Relaxed structures: amorphous Fe49B28Co23

A learned potential made each cell by melting and quenching, and DFT then relaxed it at 0 K.

A cell of the glass, with its volume free (B27Co23Fe48), relaxed in r2SCAN:
98
Lattice="9.8505 0 0 0 9.8505 0 0 0 9.8505" pbc="T T T"
Fe 1.228 2.119 0.079
B 2.197 4.018 0.209
Fe 8.939 8.235 0.363
Co 1.176 9.444 0.42
Fe 6.661 7.382 0.539
Fe 0.387 4.494 1.009
Fe 6.583 5.012 0.955
Fe 1.318 7.062 0.982
Fe 4.223 6.717 1.083
Fe 3.24 8.857 1.114
B 8.051 1.709 1.316
Fe 3.342 2.753 1.281
Fe 7.092 9.698 1.296
Fe 6.11 2.72 1.373
Co 4.8 0.77 1.512
B 9.776 2.305 1.616
B 5.208 8.581 1.654
Co 8.457 6.258 1.784
Fe 2.562 5.154 1.95
Fe 9.419 0.112 2.221
Fe 8.29 3.557 2.304
B 1.572 8.849 2.366
Fe 1.982 1.178 2.499
B 7.909 8.194 2.466
Co 4.786 4.439 2.583
B 0.706 5.868 2.711
Fe 5.984 6.849 2.804
Fe 9.795 7.737 3.118
B 2.968 3.474 3.168
B 7.2 5.117 3.156
B 4.042 6.213 3.184
Fe 7.187 1.555 3.298
Fe 0.807 3.86 3.281
B 6.419 3.478 3.441
B 9.038 5.279 3.394
Fe 3.642 9.2 3.405
Co 6.091 9.161 3.445
Fe 4.545 2.042 3.582
Co 9.574 1.85 3.739
Fe 2.183 7.196 3.732
B 1.358 9.24 4.049
Fe 7.829 6.876 4.42
Fe 8.406 9.405 4.486
B 2.629 0.684 4.648
Fe 3.02 5.091 4.595
Co 2.068 2.557 4.663
Fe 8.182 3.933 4.756
Fe 5.718 4.993 4.772
Co 4.445 7.377 4.838
B 6.563 0.616 4.992
Fe 0.467 5.515 5.078
Co 6.122 2.568 5.42
B 6.231 8.598 5.375
Fe 4.579 0.315 5.521
B 0.206 3.051 5.456
Fe 0.684 0.714 5.565
Co 0.265 8.007 5.557
Co 8.366 1.647 5.825
Fe 3.932 3.309 5.852
Fe 2.512 8.8 5.929
B 7.775 8.231 6.183
B 4.392 5.886 6.286
B 7.232 4.733 6.439
Fe 6.368 6.61 6.407
Co 2.462 6.539 6.567
Co 2.682 1.467 6.708
Fe 1.724 4.052 6.661
Fe 8.727 6.52 6.851
Fe 6.742 0.17 6.984
Fe 4.832 8.277 7.039
Co 9.175 4.257 7.098
Co 5.366 4.311 7.335
Fe 9.128 9.372 7.279
Co 7.26 2.897 7.482
B 0.726 5.695 7.48
Fe 4.922 1.702 7.607
Fe 0.272 2.182 7.609
B 3.526 5.026 7.555
B 3.603 9.762 7.594
B 8.264 1.256 7.924
Fe 1.402 0.124 8.069
Co 0.691 7.616 8.152
Co 7.335 7.897 8.277
Co 3.049 3.174 8.405
Fe 7.153 5.31 8.527
Fe 4.875 6.5 8.566
B 0.78 4.027 8.738
Fe 2.905 8.054 8.729
Co 2.177 5.623 8.932
B 6.16 3.397 9.138
Co 9.291 5.883 9.247
Fe 6.678 1.261 9.31
Co 5.185 9.066 9.314
Fe 3.284 0.872 9.395
Fe 8.467 3.286 9.579
Co 9.081 0.825 9.657
B 4.793 2.307 9.652
Fe 4.429 4.5 9.822

A cell of the glass, with its volume free (B29Co23Fe50), relaxed in r2SCAN:
102
Lattice="9.9858 0 0 0 9.9858 0 0 0 9.9858" pbc="T T T"
B 6.58 0.604 0.013
Fe 4.423 1.298 0.033
Fe 0.05 3.725 0.167
Co 3.896 3.706 0.315
B 5.404 7.434 0.382
Fe 9.791 8.457 0.353
Fe 5.947 5.383 0.532
Fe 0.219 0.873 0.582
B 7.992 1.701 0.591
B 3.759 8.066 0.729
Fe 2.733 9.947 1.101
Co 5.308 9.287 1.215
B 7.818 5.613 1.261
Fe 2.016 4.887 1.525
Fe 1.7 2.417 1.552
Fe 7.889 3.631 1.606
Co 2.042 7.391 1.6
Fe 8.048 9.751 1.591
Co 9.674 6.01 1.718
Co 7.346 7.465 1.842
Fe 6.269 1.492 1.963
B 5.727 3.598 1.956
B 4.362 4.804 2.029
B 0.085 3.883 2.231
Fe 4.639 6.878 2.256
Fe 9.197 1.876 2.442
Fe 3.988 2.624 2.449
B 9.302 7.962 2.374
B 4.348 0.607 2.468
Fe 0.734 9.613 2.64
Fe 6.541 5.272 2.899
B 0.631 5.236 3.297
B 7.587 0.818 3.46
B 2.986 7.254 3.461
Fe 5.947 9.247 3.493
Co 2.247 1.188 3.627
Fe 2.752 5.359 3.643
B 6.468 7.138 3.613
Co 3.397 9.108 3.579
Co 0.865 7.335 3.654
Fe 6.758 2.795 3.892
Co 1.164 3.336 3.879
Co 8.508 6.472 3.894
Fe 8.78 4.12 4.008
Co 8.729 9.161 3.951
Fe 4.808 4.248 4.095
B 3.13 2.983 4.318
Fe 4.562 1.315 4.536
Fe 9.386 1.422 4.74
Fe 4.743 6.98 4.689
Fe 7.121 8.088 5.272
Co 0.997 9.509 5.326
B 3.015 0.096 5.424
Fe 6.811 0.701 5.386
Fe 0.805 5.325 5.387
Fe 6.651 5.471 5.399
Fe 2.472 7.424 5.506
B 0.042 3.299 5.65
Fe 9.65 7.38 5.695
Co 2.752 4.253 5.762
Fe 1.996 1.986 5.94
Co 4.751 9.084 5.862
Fe 7.644 2.892 6.081
Fe 5.158 3.147 6.238
Fe 8.733 4.875 6.407
Co 8.882 9.461 6.536
B 5.749 7.327 6.55
Fe 4.473 5.539 6.729
Co 9.845 1.751 6.997
B 7.935 1.144 7.099
B 4.046 7.522 7.144
Co 2.678 9.024 7.201
Fe 3.955 1.158 7.267
Fe 7.833 7.01 7.281
B 0.062 5.983 7.474
Co 2.2 6.159 7.495
Fe 6.657 9.246 7.457
Fe 0.764 3.939 7.689
Co 0.417 7.87 7.805
Co 3.178 3.872 7.934
Fe 6.775 4.568 7.904
Fe 6.179 1.548 8.014
Fe 0.851 0.099 8.297
B 4.764 2.889 8.478
B 9 4.933 8.487
Fe 5.708 6.692 8.466
B 8.691 8.59 8.462
Fe 8.327 2.9 8.56
B 4.899 4.666 8.749
Fe 4.554 8.898 8.834
B 2.887 0.225 8.897
Co 8.389 0.505 8.928
B 0.132 2.031 8.903
Co 2.124 2.082 9.182
Fe 2.168 8.193 9.347
B 2.054 4.221 9.531
Fe 0.854 6.02 9.527
Fe 8.399 6.618 9.546
Co 7.031 8.519 9.631
Fe 3.549 6.128 9.677
B 7.853 4.584 9.768
Fe 6.297 2.99 9.928

A cell of the glass, with its volume free (B27Co23Fe48), relaxed in r2SCAN:
98
Lattice="9.8645 0 0 0 9.8645 0 0 0 9.8645" pbc="T T T"
Co 7.257 9.575 0.02
B 8.898 0.89 0.13
Fe 4.625 9.277 0.069
Co 2.815 4.116 0.264
Fe 5.156 3.162 0.36
Fe 5.951 7.262 0.553
B 9.262 9.13 0.623
Fe 2.097 9.33 0.567
Fe 6.823 5.091 0.727
B 9.417 2.391 0.757
Fe 9.263 5.264 0.971
Co 1.617 5.76 1.443
B 2.204 1.226 1.566
B 2.088 7.642 1.593
B 3.422 2.759 1.699
Fe 1.204 3.072 1.664
Fe 4.613 5.235 1.683
Fe 6.507 1.207 1.81
B 6.631 3.354 1.799
B 7.779 6.63 1.816
B 5.743 8.996 1.821
Co 0.21 0.733 1.886
Fe 0.091 7.79 1.916
Co 4.157 0.638 2.14
Co 4.002 7.893 2.1
Fe 7.805 8.762 2.262
Co 8.486 2.875 2.41
Co 5.023 3.015 2.942
Co 2.811 4.455 3.033
Co 2.136 9.282 3.016
Co 0.275 4.556 3.068
Fe 7.282 4.849 3.129
Fe 6.137 7.086 3.211
B 3.743 6.293 3.306
Fe 2.603 1.949 3.462
Co 8.831 6.575 3.617
Fe 1.665 6.919 3.567
Co 8.015 0.874 3.791
B 6.105 1.631 3.875
Fe 5.667 9.484 3.863
Fe 0.027 9.085 3.964
Fe 0.132 2.07 4.122
B 3.545 0.021 4.268
Co 5.083 5.168 4.274
B 3.822 3.607 4.48
Co 4.033 7.824 4.539
B 0.842 5.38 4.682
Co 7.811 8.414 4.798
Fe 4.411 1.757 5.076
Co 9.008 4.185 5.118
Fe 6.523 3.299 5.196
Fe 1.895 3.443 5.235
Fe 2.773 5.77 5.342
Fe 1.873 0.86 5.442
Fe 1.881 8.376 5.644
B 8.441 2.184 5.725
Fe 7.401 5.929 5.665
Fe 9.822 6.949 5.74
Fe 6.798 0.757 5.812
Co 9.367 0.271 6.012
Fe 5.986 8.027 6.114
B 0.877 4.993 6.334
Fe 4.217 9.678 6.295
Fe 4.899 6.019 6.425
Fe 4.096 3.83 6.484
B 3.597 7.641 6.477
Fe 0.335 2.661 6.841
B 6.039 4.43 7.034
Fe 8.241 8.242 7.182
Fe 2.86 1.824 7.336
Fe 7.934 3.699 7.267
B 0.998 0.737 7.38
B 0.597 7.923 7.442
Fe 2.211 6.549 7.589
Fe 5.553 2.364 7.744
Fe 2.083 4.216 7.777
Fe 8.322 1.323 7.875
Fe 9.572 5.781 7.872
Fe 6.13 9.844 7.867
Co 6.867 6.122 8.041
Fe 2.439 9.126 8.018
B 4.262 0.517 8.209
Co 4.654 7.644 8.181
B 3.745 3.303 8.548
B 6.612 8.04 8.559
Co 9.76 9.407 8.582
B 6.497 4.15 8.749
Co 4.681 5.146 8.743
Co 0.005 3.667 9.1
B 8.138 4.744 9.077
Fe 1.124 1.545 9.363
B 1.319 5.337 9.367
B 5.717 1.193 9.544
Fe 0.869 7.391 9.527
Fe 3.488 1.577 9.731
Fe 8.313 7.288 9.712
Fe 7.565 2.646 9.817
Fe 3.289 6.853 9.86

A cell of the glass, with its volume free (B29Co23Fe50), relaxed in r2SCAN:
102
Lattice="9.9649 0 0 0 9.9649 0 0 0 9.9649" pbc="T T T"
B 1.986 1.992 0.084
Co 1.897 4.01 0.329
Co 3.846 6.512 0.31
Fe 4.14 2.561 0.387
Co 6.163 7.615 0.44
Co 8.285 3.997 0.509
B 7.036 9.726 0.585
B 4.135 8.554 0.736
Fe 0.733 6.67 0.807
Fe 5.861 5.21 0.857
Fe 6.985 2.16 0.995
B 3.773 4.534 0.98
Fe 5.154 0.384 1.112
Fe 8.505 8.295 1.072
Fe 2.737 0.326 1.214
Fe 0.557 9.458 1.245
Co 0.291 2.055 1.368
B 2.332 5.508 1.588
Co 7.857 6.192 1.782
Fe 0.125 4.594 1.888
B 4.936 7.135 1.998
Fe 2.752 7.746 2.073
B 7.22 4.345 2.28
Fe 8.143 0.393 2.401
B 3.945 1.632 2.4
Fe 5.254 3.405 2.367
Fe 6.206 8.764 2.427
Fe 2.635 3.467 2.606
B 9.531 6.741 2.663
Fe 3.929 5.59 2.768
Co 8.286 2.875 2.946
B 0.811 7.906 2.874
B 1.846 9.363 2.983
Co 1.784 1.348 3.279
Fe 6.051 1.323 3.269
B 9.695 1.513 3.369
Co 1.431 5.93 3.422
Co 3.878 9.828 3.441
Fe 6.186 5.748 3.482
Fe 7.879 7.864 3.777
Fe 8.662 5.24 3.874
Co 9.92 9.512 3.931
Fe 0.501 3.433 3.974
Co 4.841 7.616 4.059
B 4.617 4.242 4.19
Fe 4.12 2.203 4.388
B 3.28 6.385 4.469
Fe 2.293 8.174 4.566
Fe 6.505 3.62 4.659
B 1.776 0.049 4.784
Fe 9.904 7.204 4.813
Fe 6.245 9.513 4.797
Co 8.047 1.36 4.884
B 2.146 2.592 4.851
Co 2.782 4.418 4.879
B 0.378 5.182 5.198
Fe 0.4 1.488 5.403
B 6.029 1.668 5.354
B 4.191 9.126 5.39
Fe 8.665 3.703 5.683
Fe 7.295 6.147 5.738
B 3.82 7.445 5.817
Fe 4.821 5.605 5.905
Fe 1.994 6.312 6.094
Fe 8.389 8.546 6.117
Fe 2.59 1.212 6.291
Fe 4.536 3.309 6.438
Fe 0.72 9.151 6.51
Co 0.999 3.836 6.591
Co 5.767 7.958 6.606
Fe 4.822 0.709 6.761
B 6.513 4.518 6.754
Co 7.084 0.225 6.931
Co 6.757 2.537 7.022
B 2.927 4.659 7.002
Co 9.754 6.334 7
Fe 3.002 8.891 7.105
Fe 8.966 1.733 7.301
B 0.982 1.906 7.358
B 7.906 7.007 7.509
B 1.497 7.525 7.715
Fe 3.617 6.727 7.848
B 9.04 9.741 7.814
Fe 8.457 4.493 7.933
Fe 2.604 2.812 8.174
B 4.702 2.368 8.285
Fe 6.093 6.178 8.294
Fe 1.502 5.531 8.53
Fe 7.393 8.643 8.65
Co 4.889 8.683 8.746
Co 1.087 0.516 8.809
Fe 4.072 4.555 8.784
Fe 3.545 0.619 8.933
Fe 6.259 3.74 8.934
Fe 9.861 8.208 8.865
Fe 6.17 1.086 8.994
B 7.996 2.55 8.986
Co 0.162 2.915 9.011
Fe 8.325 6.325 9.46
Co 2.292 8.297 9.5
Fe 8.746 0.677 9.742
B 9.924 4.849 9.72
